Relaxed structures from a DFT study of O on C's site at the Si core of the basal 30° Shockley partial in SiC (P63mc)

They can include metastable forms and reference structures, such as a clean host or a free molecule. Learned potentials proposed many of the starting structures, and made any amorphous part.

The defect in the dipole's cell (C447OSi448, charge +2), relaxed in r2SCAN:
896
Lattice="19.1785 -20.1684 -0.681 18.2296 20.1684 0.7312 0 0 12.3107" pbc="T T T"
Si 11.867 0.265 0.044
Si 20.803 -2.194 0.128
C 15.394 -0.33 0.083
C 17.269 -17.957 0.194
Si 20.836 -17.332 0.198
C 20.897 -5.351 0.241
Si 19.098 -4.729 0.227
C 19.049 -2.833 0.155
C 24.374 -2.799 0.154
Si 15.488 -2.218 0.19
C 15.551 -15.435 0.285
C 20.887 -15.441 0.251
Si 19.114 -14.808 0.261
C 19.141 -12.912 0.291
C 24.502 -12.924 0.317
Si 15.585 -12.288 0.324
Si 20.925 -12.29 0.293
C 15.592 -10.404 0.324
C 20.932 -10.396 0.305
Si 17.368 -9.772 0.302
Si 22.712 -9.765 0.328
C 17.362 -7.879 0.284
C 22.706 -7.858 0.322
Si 15.58 -7.261 0.297
Si 20.914 -7.247 0.285
C 15.562 -5.375 0.269
Si 13.779 -4.755 0.309
Si 24.465 -4.704 0.282
C 13.741 -2.862 0.274
Si 10.249 -2.317 0.336
C 13.805 -12.905 0.361
C 10.257 -10.391 0.424
C 26.289 -10.4 0.392
Si 12.036 -9.773 0.373
C 12.033 -7.892 0.354
Si 10.252 -7.284 0.415
Si 26.291 -7.217 0.416
C 10.249 -5.413 0.42
C 26.298 -5.244 0.406
Si 28.072 -9.775 0.459
C 28.069 -7.851 0.491
Si 8.478 -4.784 0.495
C 8.486 -2.906 0.535
C 31.67 -5.35 0.61
Si 29.899 -4.715 0.555
C 29.895 -2.812 0.645
Si 8.666 0.248 0.592
C 3.219 -2.844 0.669
Si 4.998 -2.221 0.652
Si 31.764 -2.189 0.711
C 5.072 -0.326 0.75
C 31.878 -0.3 0.842
Si 3.325 0.313 0.779
Si 35.425 0.323 0.842
Si 30.15 0.343 0.904
C 3.425 2.204 0.876
Si 7.05 2.787 0.94
C 8.847 2.116 0.99
C 30.197 2.233 1.026
Si 33.743 2.847 0.962
C 7.09 4.686 0.999
Si 5.303 5.337 0.967
Si 7.112 7.857 1.045
Si 28.482 2.978 1.134
Si 10.697 5.295 1.124
Si 32.019 5.376 1.067
C 10.69 7.212 1.128
C 28.489 4.825 1.156
Si 26.709 5.425 1.231
C 26.708 7.297 1.225
Si 12.473 7.849 1.209
Si 28.488 7.907 1.168
C 12.465 9.753 1.221
Si 24.926 10.401 1.224
C 24.928 12.281 1.221
C 25.002 2.245 1.302
C 12.497 4.684 1.258
C 23.184 4.751 1.313
Si 16.075 5.35 1.326
Si 21.402 5.375 1.336
C 16.053 7.246 1.284
C 21.384 7.264 1.305
Si 17.828 7.876 1.303
Si 23.153 7.9 1.28
C 17.818 9.765 1.293
C 23.15 9.777 1.263
Si 14.251 10.386 1.265
Si 19.597 10.4 1.292
C 14.254 12.291 1.288
C 19.604 12.293 1.3
Si 12.477 12.916 1.256
Si 17.83 12.914 1.311
Si 23.159 12.91 1.269
C 17.853 14.805 1.344
C 23.174 14.792 1.301
Si 16.085 15.437 1.346
Si 21.411 15.432 1.339
Si 25.06 0.357 1.42
C 14.34 2.19 1.419
C 19.706 2.217 1.418
Si 12.522 2.785 1.352
Si 17.913 2.839 1.42
Si 23.219 2.869 1.36
C 17.865 4.726 1.354
C 16.131 17.333 1.408
Si 17.926 17.964 1.422
C 23.342 -0.296 1.509
Si 19.799 0.325 1.526
C 18.002 19.859 1.499
C 18.058 -0.321 1.568
Si 14.449 0.299 1.596
C 19.93 -17.958 1.723
Si 18.169 -17.327 1.741
C 16.393 -2.846 1.729
C 21.734 -2.822 1.689
Si 18.144 -2.209 1.682
Si 23.485 -2.166 1.685
C 12.662 -0.351 1.692
C 18.215 -15.439 1.794
Si 16.448 -14.804 1.823
Si 21.793 -14.815 1.799
C 21.819 -12.914 1.83
Si 18.252 -12.29 1.835
C 18.26 -10.401 1.84
Si 20.037 -9.769 1.84
C 14.694 -7.881 1.845
C 20.03 -7.871 1.825
Si 18.244 -7.254 1.816
C 18.225 -5.365 1.778
C 23.584 -5.33 1.82
Si 16.437 -4.739 1.79
Si 21.774 -4.72 1.775
Si 12.826 -2.234 1.805
C 16.471 -12.913 1.853
Si 12.924 -12.274 1.911
Si 23.606 -12.296 1.854
C 12.927 -10.398 1.904
C 23.61 -10.394 1.873
Si 14.702 -9.771 1.865
Si 25.393 -9.767 1.922
C 25.389 -7.844 1.934
Si 12.912 -7.265 1.881
Si 23.593 -7.237 1.866
C 12.894 -5.379 1.865
Si 11.112 -4.757 1.942
C 11.066 -2.832 1.949
Si 9.364 -9.773 1.972
C 9.362 -7.898 1.96
Si 7.589 -7.275 2.02
C 7.597 -5.4 2.044
Si 27.226 -4.756 1.976
Si 28.977 -7.25 2.05
C 28.991 -5.322 2.078
Si 5.838 -4.749 2.105
O 27.389 -2.877 2.147
Si 7.664 -2.258 2.117
Si 32.59 -4.728 2.173
C 5.875 -2.855 2.164
C 32.633 -2.828 2.244
Si 2.35 -2.208 2.219
Si 29.182 -2.174 2.235
C 7.825 -0.366 2.195
Si 34.442 -2.201 2.275
C 2.419 -0.313 2.296
Si 0.669 0.32 2.319
Si 6.025 0.287 2.278
Si 27.634 0.548 2.323
C 34.52 -0.307 2.37
Si 32.769 0.333 2.407
C 6.125 2.176 2.446
Si 4.344 2.82 2.432
C 29.258 -0.323 2.452
C 32.844 2.218 2.496
C 4.394 4.715 2.49
Si 9.78 2.726 2.62
Si 31.096 2.862 2.565
C 9.791 4.646 2.627
C 31.124 4.747 2.611
Si 8 5.307 2.562
C 8.008 7.223 2.589
C 27.621 2.355 2.695
Si 29.371 5.421 2.688
C 29.376 7.294 2.698
Si 9.793 7.844 2.657
C 9.788 9.756 2.687
Si 25.855 2.921 2.811
C 25.829 4.787 2.787
Si 13.394 5.327 2.799
Si 24.054 5.399 2.836
C 13.375 7.231 2.762
C 18.721 7.255 2.848
C 24.044 7.28 2.815
Si 15.155 7.864 2.812
Si 20.493 7.885 2.843
Si 25.817 7.906 2.771
C 15.145 9.758 2.809
C 20.486 9.77 2.828
C 25.815 9.777 2.755
Si 11.574 10.383 2.752
Si 16.928 10.393 2.83
Si 22.262 10.404 2.807
C 11.575 12.297 2.782
C 16.933 12.29 2.845
C 22.268 12.291 2.81
Si 15.157 12.911 2.836
Si 20.497 12.915 2.84
C 26.084 -0.311 2.94
C 11.606 2.136 2.895
C 22.357 2.227 2.916
Si 15.236 2.824 2.946
Si 20.572 2.851 2.943
C 15.191 4.713 2.865
C 20.528 4.735 2.886
Si 18.743 5.362 2.886
C 15.18 14.806 2.87
C 20.517 14.802 2.872
Si 18.752 15.436 2.892
Si 22.438 0.34 3.033
C 17.037 2.206 2.969
C 18.795 17.33 2.95
C 15.402 -0.334 3.127
C 20.7 -0.312 3.082
Si 17.145 0.312 3.082
C 19.052 -2.834 3.234
C 24.499 -2.803 3.229
Si 20.809 -2.197 3.207
C 17.269 -17.957 3.271
Si 20.837 -17.333 3.274
C 20.888 -15.441 3.328
Si 19.114 -14.809 3.338
C 15.563 -5.376 3.344
C 20.897 -5.354 3.319
Si 19.099 -4.73 3.306
C 13.742 -2.867 3.33
Si 15.488 -2.222 3.255
Si 11.789 0.255 3.293
C 15.552 -15.435 3.362
C 13.806 -12.905 3.438
C 19.141 -12.913 3.369
C 24.499 -12.922 3.395
Si 15.585 -12.288 3.399
Si 20.925 -12.291 3.37
C 15.592 -10.404 3.398
C 20.932 -10.397 3.382
Si 12.036 -9.773 3.449
Si 17.368 -9.773 3.379
Si 22.712 -9.767 3.405
C 12.033 -7.893 3.431
C 17.362 -7.879 3.36
C 22.706 -7.861 3.399
Si 15.58 -7.261 3.374
Si 20.914 -7.248 3.363
Si 13.78 -4.758 3.382
Si 24.477 -4.708 3.359
Si 26.262 -2.14 3.353
C 10.256 -10.39 3.502
C 26.288 -10.403 3.47
Si 28.073 -9.78 3.538
Si 10.252 -7.285 3.483
Si 26.288 -7.239 3.489
C 10.247 -5.416 3.49
C 26.289 -5.306 3.466
C 28.071 -7.86 3.568
Si 8.476 -4.79 3.583
C 8.473 -2.916 3.646
Si 10.227 -2.316 3.596
C 31.684 -5.359 3.691
Si 29.921 -4.722 3.664
C 3.219 -2.844 3.74
Si 5 -2.221 3.721
C 29.975 -2.823 3.75
Si 31.787 -2.187 3.804
C 5.082 -0.326 3.793
Si 3.33 0.312 3.837
Si 8.592 0.262 3.841
C 31.858 -0.296 3.937
Si 35.427 0.323 3.92
Si 30.105 0.353 4.016
C 3.427 2.203 3.95
Si 7.036 2.802 4.025
Si 33.743 2.848 4.04
Si 5.299 5.342 4.045
C 8.812 2.139 4.086
C 30.203 2.234 4.105
C 7.082 4.696 4.078
Si 32.02 5.376 4.144
Si 7.111 7.855 4.123
C 10.217 -0.506 4.158
Si 28.477 2.929 4.221
C 28.485 4.799 4.236
Si 10.699 5.295 4.198
C 10.691 7.212 4.204
Si 28.487 7.909 4.245
C 12.502 4.688 4.33
Si 26.713 5.418 4.309
C 26.709 7.293 4.302
Si 12.474 7.848 4.287
C 12.466 9.752 4.299
C 23.15 9.776 4.34
Si 14.253 10.384 4.343
Si 24.926 10.402 4.301
C 24.929 12.282 4.298
Si 12.483 12.911 4.338
Si 23.159 12.91 4.344
C 25.007 2.241 4.366
Si 12.535 2.795 4.423
Si 23.225 2.864 4.431
C 17.864 4.725 4.432
C 23.185 4.748 4.389
Si 16.074 5.348 4.404
Si 21.404 5.374 4.412
C 16.052 7.245 4.362
C 21.385 7.263 4.383
Si 17.828 7.875 4.381
Si 23.153 7.899 4.356
C 17.818 9.764 4.371
Si 19.598 10.399 4.369
C 14.257 12.287 4.366
C 19.604 12.292 4.378
Si 17.831 12.914 4.389
C 17.854 14.804 4.422
C 23.174 14.793 4.374
Si 16.087 15.436 4.425
Si 21.411 15.432 4.414
Si 25.117 0.352 4.475
C 14.356 2.191 4.491
C 19.703 2.215 4.496
Si 17.911 2.837 4.498
C 16.134 17.332 4.486
Si 17.928 17.964 4.5
C 18.04 -0.32 4.647
C 23.371 -0.299 4.564
Si 19.79 0.322 4.603
C 18.003 19.859 4.578
Si 23.515 -2.178 4.748
C 12.846 -0.366 4.748
Si 14.534 0.298 4.658
C 19.933 -17.96 4.8
Si 18.17 -17.329 4.819
Si 21.781 -4.721 4.849
C 16.383 -2.843 4.807
C 21.748 -2.823 4.754
Si 18.138 -2.208 4.758
C 18.215 -15.439 4.872
Si 16.447 -14.804 4.901
Si 21.789 -14.812 4.878
C 16.47 -12.912 4.931
C 21.817 -12.913 4.908
Si 18.251 -12.29 4.912
Si 23.605 -12.297 4.933
C 18.259 -10.401 4.917
Si 14.707 -9.777 4.943
Si 20.036 -9.77 4.917
C 14.705 -7.894 4.923
C 20.029 -7.872 4.903
Si 18.243 -7.254 4.893
Si 23.596 -7.238 4.943
C 12.927 -5.419 4.942
C 18.222 -5.364 4.855
C 23.587 -5.336 4.895
Si 16.433 -4.738 4.868
C 27.213 -2.739 4.92
Si 12.871 -2.261 4.879
Si 12.924 -12.273 4.987
C 12.928 -10.397 4.981
C 23.609 -10.395 4.952
Si 9.365 -9.769 5.05
Si 25.393 -9.769 5.001
C 9.365 -7.89 5.038
C 25.388 -7.849 5.012
Si 12.929 -7.286 4.959
Si 11.152 -4.837 5.016
Si 27.203 -4.675 5.018
C 11.166 -3.008 5.019
Si 7.588 -7.276 5.099
Si 28.972 -7.24 5.129
C 7.59 -5.405 5.124
C 28.98 -5.328 5.152
Si 5.829 -4.755 5.184
C 5.842 -2.869 5.244
Si 7.601 -2.251 5.199
Si 32.597 -4.729 5.254
C 32.65 -2.832 5.327
Si 2.357 -2.208 5.297
Si 29.044 -2.146 5.263
C 7.614 -0.357 5.296
Si 34.448 -2.201 5.356
C 2.438 -0.312 5.372
C 34.527 -0.306 5.445
Si 0.677 0.318 5.397
Si 5.928 0.303 5.37
C 29.165 -0.267 5.521
Si 32.78 0.335 5.478
C 6.1 2.19 5.527
Si 4.333 2.832 5.512
C 32.848 2.22 5.574
Si 31.1 2.865 5.639
C 4.388 4.722 5.568
Si 8.002 5.308 5.639
Si 9.799 2.739 5.687
C 9.796 4.653 5.704
C 31.125 4.749 5.687
C 8.008 7.223 5.667
Si 9.794 7.843 5.736
C 27.594 2.37 5.769
Si 29.373 5.423 5.756
C 13.374 7.228 5.842
C 29.377 7.296 5.772
Si 25.817 7.908 5.847
C 9.788 9.753 5.766
C 25.816 9.78 5.832
Si 11.573 10.385 5.831
C 10.243 -0.515 5.899
Si 25.84 2.929 5.881
C 15.189 4.713 5.946
C 25.821 4.794 5.864
Si 13.392 5.324 5.88
Si 24.05 5.403 5.912
C 18.722 7.255 5.925
C 24.042 7.284 5.892
Si 15.154 7.863 5.89
Si 20.494 7.886 5.92
C 15.145 9.757 5.888
C 20.487 9.77 5.906
Si 16.928 10.392 5.908
Si 22.263 10.404 5.884
C 11.573 12.296 5.86
C 16.934 12.289 5.923
C 22.269 12.292 5.887
Si 15.159 12.91 5.915
Si 20.497 12.916 5.917
C 15.184 14.804 5.949
C 20.519 14.803 5.95
C 25.954 -0.29 6.026
C 11.637 2.155 5.954
C 22.362 2.227 5.99
Si 15.232 2.823 6.027
Si 20.575 2.85 6.017
C 20.529 4.735 5.963
Si 18.744 5.362 5.962
Si 18.753 15.436 5.97
C 18.798 17.331 6.029
Si 22.451 0.338 6.093
Si 27.594 0.558 6.133
C 17.034 2.206 6.05
C 15.393 -0.33 6.237
C 20.707 -0.312 6.15
Si 11.867 0.265 6.2
Si 17.14 0.313 6.178
C 17.269 -17.957 6.349
C 19.054 -2.834 6.304
C 24.437 -2.803 6.33
Si 15.487 -2.218 6.344
Si 20.814 -2.198 6.274
Si 20.836 -17.332 6.353
C 15.551 -15.435 6.44
C 20.887 -15.441 6.407
Si 19.114 -14.809 6.416
C 19.14 -12.913 6.447
Si 20.925 -12.291 6.449
C 17.362 -7.879 6.439
Si 20.915 -7.247 6.44
C 15.562 -5.376 6.424
C 20.898 -5.353 6.394
Si 19.101 -4.73 6.38
Si 24.473 -4.702 6.438
C 13.741 -2.863 6.428
Si 26.205 -2.134 6.359
C 13.805 -12.904 6.516
C 24.501 -12.925 6.473
Si 15.585 -12.287 6.479
C 15.592 -10.404 6.479
C 20.932 -10.397 6.46
C 26.288 -10.403 6.548
Si 12.036 -9.773 6.528
Si 17.368 -9.773 6.457
Si 22.712 -9.766 6.483
C 12.033 -7.892 6.509
C 22.707 -7.86 6.477
Si 15.58 -7.261 6.452
C 26.282 -5.302 6.534
Si 13.779 -4.755 6.465
Si 10.248 -2.318 6.491
C 10.257 -10.39 6.579
Si 28.072 -9.776 6.615
C 28.068 -7.858 6.645
Si 10.252 -7.284 6.571
Si 26.287 -7.222 6.563
C 10.249 -5.413 6.575
Si 8.478 -4.784 6.65
Si 29.906 -4.705 6.722
C 8.486 -2.906 6.691
Si 8.666 0.248 6.747
C 31.677 -5.353 6.766
C 3.219 -2.844 6.824
C 29.946 -2.806 6.787
Si 4.998 -2.221 6.807
Si 31.766 -2.19 6.864
C 5.072 -0.327 6.905
Si 3.325 0.313 6.935
C 31.881 -0.297 6.998
Si 35.425 0.323 6.998
C 3.425 2.204 7.031
Si 30.15 0.35 7.071
C 8.847 2.115 7.145
Si 7.05 2.787 7.095
Si 33.743 2.848 7.118
Si 5.303 5.337 7.122
C 30.201 2.242 7.179
C 7.09 4.686 7.154
Si 32.019 5.376 7.222
Si 7.111 7.856 7.201
Si 28.483 2.979 7.288
C 28.49 4.829 7.31
Si 10.698 5.294 7.279
C 10.69 7.211 7.284
Si 28.488 7.908 7.322
C 12.497 4.684 7.414
Si 26.71 5.426 7.383
C 16.052 7.246 7.439
C 26.708 7.299 7.379
Si 12.473 7.849 7.365
Si 23.152 7.9 7.434
C 12.466 9.752 7.377
C 17.819 9.765 7.448
C 23.149 9.777 7.418
Si 14.251 10.386 7.421
Si 19.598 10.399 7.447
Si 24.926 10.402 7.379
C 14.255 12.289 7.443
C 24.929 12.281 7.376
Si 12.479 12.916 7.414
Si 23.159 12.91 7.424
C 24.997 2.257 7.451
Si 12.522 2.785 7.508
Si 23.218 2.873 7.51
C 17.865 4.726 7.509
C 23.181 4.755 7.467
Si 16.075 5.35 7.481
Si 21.401 5.377 7.49
C 21.383 7.265 7.461
Si 17.828 7.876 7.458
C 19.604 12.292 7.456
Si 17.831 12.914 7.467
C 17.854 14.804 7.5
C 23.174 14.792 7.456
Si 16.087 15.437 7.504
Si 21.411 15.432 7.495
Si 25.061 0.368 7.558
C 14.34 2.19 7.574
C 19.705 2.216 7.571
Si 17.913 2.839 7.574
C 16.135 17.333 7.568
Si 17.928 17.964 7.58
C 18.056 -0.322 7.72
C 23.338 -0.294 7.661
Si 19.797 0.324 7.674
C 18.002 19.859 7.654
C 21.724 -2.822 7.839
Si 18.143 -2.209 7.831
Si 23.481 -2.175 7.816
C 12.662 -0.351 7.847
Si 14.449 0.298 7.751
C 19.93 -17.958 7.879
Si 18.169 -17.327 7.897
C 18.226 -5.365 7.932
Si 16.438 -4.739 7.944
Si 21.776 -4.72 7.927
C 16.392 -2.846 7.881
C 18.215 -15.439 7.95
Si 16.447 -14.804 7.979
Si 21.793 -14.815 7.955
C 16.47 -12.913 8.009
C 21.819 -12.915 7.986
Si 18.251 -12.29 7.99
Si 23.606 -12.296 8.009
C 18.26 -10.401 7.995
C 23.61 -10.394 8.029
Si 14.702 -9.771 8.021
Si 20.037 -9.769 7.995
C 14.694 -7.881 8
C 20.031 -7.871 7.981
Si 12.912 -7.265 8.036
Si 18.245 -7.254 7.971
Si 23.595 -7.235 8.021
C 12.894 -5.379 8.02
C 23.582 -5.333 7.977
C 27.213 -2.724 7.975
Si 12.826 -2.234 7.96
Si 12.924 -12.273 8.066
C 12.928 -10.398 8.059
Si 9.364 -9.772 8.127
Si 25.393 -9.764 8.078
C 9.362 -7.898 8.115
C 25.388 -7.845 8.089
Si 11.112 -4.757 8.097
Si 27.196 -4.664 8.077
C 11.066 -2.831 8.105
Si 7.589 -7.274 8.175
Si 28.97 -7.231 8.201
C 7.597 -5.4 8.2
C 28.976 -5.318 8.224
Si 5.838 -4.749 8.261
Si 32.588 -4.725 8.329
C 5.875 -2.855 8.32
Si 7.664 -2.258 8.272
Si 29.06 -2.153 8.32
C 32.631 -2.826 8.401
Si 2.349 -2.208 8.375
Si 34.437 -2.2 8.433
C 7.825 -0.366 8.351
Si 6.025 0.287 8.434
C 2.419 -0.313 8.452
C 34.521 -0.306 8.526
Si 0.669 0.32 8.475
Si 27.635 0.562 8.489
C 29.268 -0.29 8.613
Si 32.769 0.333 8.562
C 6.125 2.176 8.602
Si 4.344 2.82 8.588
C 4.394 4.715 8.646
C 32.845 2.219 8.652
Si 31.096 2.866 8.719
Si 8 5.308 8.718
C 8.008 7.223 8.745
Si 9.78 2.726 8.775
C 9.791 4.647 8.783
C 31.124 4.75 8.766
Si 29.371 5.424 8.842
Si 9.793 7.845 8.813
C 9.788 9.755 8.843
C 27.616 2.374 8.85
C 25.826 4.799 8.94
C 13.375 7.231 8.918
C 29.376 7.297 8.853
Si 25.817 7.908 8.926
C 25.815 9.778 8.91
Si 11.572 10.387 8.907
C 11.57 12.299 8.937
C 11.606 2.136 9.05
Si 25.851 2.937 8.956
C 15.191 4.714 9.021
C 20.525 4.739 9.041
Si 13.394 5.328 8.955
Si 18.742 5.364 9.04
Si 24.051 5.405 8.989
C 18.72 7.256 9.004
C 24.042 7.285 8.97
Si 15.155 7.864 8.967
Si 20.492 7.887 8.998
C 15.144 9.759 8.965
C 20.486 9.771 8.983
Si 16.927 10.393 8.986
Si 22.262 10.404 8.962
C 16.932 12.291 9.001
C 22.268 12.291 8.965
Si 15.156 12.913 8.992
Si 20.497 12.915 8.995
C 15.179 14.807 9.026
C 20.517 14.802 9.028
Si 18.752 15.436 9.048
C 26.04 -0.231 9.116
C 17.038 2.206 9.124
C 22.352 2.237 9.068
Si 15.236 2.824 9.101
Si 20.568 2.854 9.096
C 18.794 17.33 9.108
C 20.691 -0.31 9.233
Si 17.145 0.312 9.236
Si 22.424 0.35 9.172
Si 20.791 -2.195 9.347
C 15.403 -0.334 9.282
C 17.269 -17.957 9.427
Si 20.837 -17.332 9.429
C 19.041 -2.834 9.386
C 24.432 -2.782 9.4
Si 15.488 -2.222 9.409
Si 26.196 -2.089 9.365
Si 11.79 0.255 9.448
C 15.552 -15.435 9.518
C 20.888 -15.441 9.484
Si 19.114 -14.809 9.494
C 19.141 -12.913 9.524
Si 20.925 -12.29 9.526
C 20.932 -10.397 9.538
Si 17.368 -9.772 9.534
C 17.362 -7.879 9.515
Si 15.581 -7.261 9.53
Si 20.914 -7.247 9.518
C 15.563 -5.376 9.499
C 20.896 -5.353 9.474
Si 13.781 -4.758 9.537
Si 19.098 -4.73 9.46
Si 24.474 -4.695 9.511
C 13.742 -2.867 9.485
C 13.805 -12.905 9.595
C 24.499 -12.921 9.551
Si 15.585 -12.287 9.555
C 15.592 -10.404 9.554
C 26.288 -10.398 9.627
Si 12.037 -9.773 9.605
Si 22.712 -9.766 9.561
C 12.033 -7.892 9.587
C 22.707 -7.86 9.556
Si 10.252 -7.285 9.639
Si 26.288 -7.215 9.636
C 10.248 -5.415 9.645
C 26.283 -5.291 9.612
C 10.256 -10.389 9.657
Si 28.072 -9.773 9.691
C 28.067 -7.853 9.721
Si 8.476 -4.79 9.739
C 31.671 -5.351 9.843
Si 29.898 -4.702 9.796
C 8.473 -2.917 9.801
Si 10.228 -2.316 9.752
C 3.22 -2.844 9.896
C 29.926 -2.802 9.878
Si 5 -2.221 9.876
Si 31.751 -2.184 9.944
C 5.082 -0.326 9.949
Si 3.33 0.313 9.992
Si 8.592 0.263 9.996
C 31.859 -0.293 10.093
Si 35.427 0.323 10.075
C 3.427 2.203 10.106
Si 30.11 0.361 10.155
C 8.812 2.139 10.242
Si 7.036 2.802 10.18
Si 33.742 2.848 10.195
C 7.082 4.697 10.234
Si 5.3 5.342 10.201
C 10.217 -0.506 10.314
C 30.203 2.241 10.262
Si 32.019 5.376 10.3
Si 7.111 7.858 10.279
Si 28.477 2.938 10.371
C 28.485 4.806 10.392
Si 10.699 5.295 10.354
C 10.691 7.212 10.36
Si 12.474 7.849 10.442
Si 28.487 7.91 10.401
C 24.989 2.29 10.519
C 12.503 4.689 10.485
C 23.178 4.762 10.544
Si 26.712 5.422 10.463
C 16.052 7.245 10.517
C 21.382 7.268 10.538
C 26.708 7.296 10.458
Si 17.827 7.877 10.536
Si 23.152 7.901 10.511
C 12.465 9.753 10.455
C 17.818 9.765 10.526
C 23.15 9.778 10.495
Si 14.251 10.387 10.498
Si 19.597 10.4 10.525
Si 24.926 10.403 10.457
C 14.253 12.291 10.521
C 19.603 12.293 10.534
C 24.929 12.282 10.453
Si 12.476 12.919 10.489
Si 17.83 12.914 10.545
Si 23.159 12.91 10.5
C 23.174 14.793 10.529
Si 25.074 0.428 10.584
C 14.357 2.191 10.646
Si 12.535 2.795 10.579
Si 23.21 2.885 10.585
C 17.863 4.726 10.588
Si 16.074 5.348 10.559
Si 21.398 5.381 10.567
C 17.852 14.805 10.578
Si 16.084 15.437 10.58
Si 21.411 15.432 10.57
C 16.129 17.333 10.644
C 23.348 -0.274 10.715
C 19.703 2.217 10.652
Si 17.91 2.838 10.654
Si 17.925 17.964 10.657
C 18.002 19.859 10.734
C 18.039 -0.32 10.803
Si 14.534 0.298 10.813
Si 19.787 0.325 10.757
C 21.706 -2.821 10.91
Si 18.135 -2.207 10.914
Si 23.433 -2.152 10.852
C 12.847 -0.366 10.903
C 19.933 -17.959 10.956
Si 18.17 -17.328 10.974
C 18.215 -15.439 11.028
Si 21.79 -14.811 11.033
Si 18.242 -7.254 11.049
C 18.222 -5.363 11.011
Si 16.432 -4.738 11.024
Si 21.774 -4.721 11.005
C 16.381 -2.842 10.963
Si 12.872 -2.261 11.034
Si 16.447 -14.804 11.057
C 16.47 -12.912 11.087
C 21.818 -12.911 11.064
Si 12.924 -12.272 11.143
Si 18.251 -12.29 11.068
Si 23.606 -12.294 11.088
C 12.928 -10.397 11.137
C 18.259 -10.401 11.073
C 23.612 -10.391 11.107
Si 14.707 -9.777 11.098
Si 20.036 -9.769 11.073
C 14.705 -7.894 11.078
C 20.029 -7.87 11.059
Si 12.929 -7.285 11.114
Si 23.594 -7.233 11.098
C 12.927 -5.418 11.097
C 23.585 -5.33 11.053
C 27.203 -2.733 11.079
Si 9.366 -9.768 11.205
Si 25.395 -9.76 11.157
C 9.365 -7.89 11.193
C 25.393 -7.83 11.172
Si 11.153 -4.837 11.171
Si 27.193 -4.666 11.156
C 11.167 -3.008 11.174
Si 7.588 -7.276 11.255
Si 28.968 -7.234 11.276
C 7.59 -5.405 11.28
C 28.971 -5.318 11.301
Si 5.829 -4.755 11.339
Si 32.585 -4.728 11.403
C 5.843 -2.869 11.399
Si 7.602 -2.251 11.354
Si 29.026 -2.13 11.401
C 32.623 -2.83 11.477
Si 2.356 -2.208 11.452
Si 34.436 -2.2 11.51
C 7.614 -0.357 11.451
C 2.437 -0.312 11.528
Si 5.928 0.303 11.525
C 34.526 -0.307 11.601
Si 0.677 0.319 11.552
Si 32.779 0.333 11.628
C 29.162 -0.261 11.669
C 6.101 2.19 11.682
C 32.847 2.219 11.73
Si 4.334 2.832 11.668
C 4.388 4.723 11.724
Si 9.798 2.739 11.842
Si 31.099 2.865 11.793
C 31.124 4.748 11.845
Si 8.002 5.309 11.794
C 8.008 7.224 11.822
C 27.59 2.378 11.92
C 9.796 4.654 11.859
Si 29.372 5.425 11.912
C 29.377 7.296 11.928
Si 9.793 7.845 11.89
C 9.787 9.757 11.92
Si 25.835 2.94 12.039
C 25.82 4.8 12.023
Si 13.392 5.324 12.036
C 13.374 7.229 11.997
C 24.041 7.286 12.048
Si 15.154 7.864 12.045
Si 25.817 7.909 12.003
C 15.144 9.758 12.043
C 25.816 9.78 11.988
Si 11.571 10.388 11.985
Si 22.263 10.405 12.04
C 11.569 12.301 12.014
C 22.269 12.292 12.043
Si 25.945 -2.004 12.115
C 10.243 -0.515 12.053
C 25.923 -0.221 12.142
C 11.637 2.155 12.109
C 22.36 2.235 12.149
C 15.189 4.713 12.102
C 20.527 4.737 12.119
Si 18.743 5.363 12.118
Si 24.048 5.407 12.069
C 18.721 7.256 12.081
Si 20.493 7.887 12.076
C 20.486 9.771 12.062
Si 16.927 10.393 12.063
C 16.932 12.291 12.078
Si 15.156 12.913 12.069
Si 20.497 12.916 12.073
C 15.177 14.807 12.104
C 20.518 14.803 12.105
Si 18.753 15.437 12.125
C 17.035 2.207 12.206
Si 15.232 2.823 12.182
Si 20.572 2.853 12.175
C 18.798 17.331 12.184
C 20.704 -0.309 12.31
Si 17.14 0.313 12.335
Si 22.441 0.349 12.252
Si 27.599 0.571 12.265
